Relaxed crystal structures

AsClF4 (Cmcm), relaxed in r2SCAN+D4:
{"group": "Cmcm", "cell": {"a": 6.04, "b": 11.031, "c": 6.273}, "sites": [["As", "4c", 0, 0.3535, 0.25], ["Cl", "4c", 0, 0.1644, 0.25], ["F", "8f", 0, 0.3619, 0.5252], ["F", "8g", 0.2452, 0.4277, 0.25]]}

AsF5 (Pmmn), relaxed in r2SCAN+D4:
{"group": "Pmmn", "origin": 2, "cell": {"a": 5.542, "b": 6.176, "c": 4.969}, "sites": [["As", "2a", 0.25, 0.25, 0.8474], ["F", "2a", 0.25, 0.25, 0.1863], ["F", "4f", 0.5094, 0.25, 0.6737], ["F", "4e", 0.25, 0.5275, 0.8514]]}
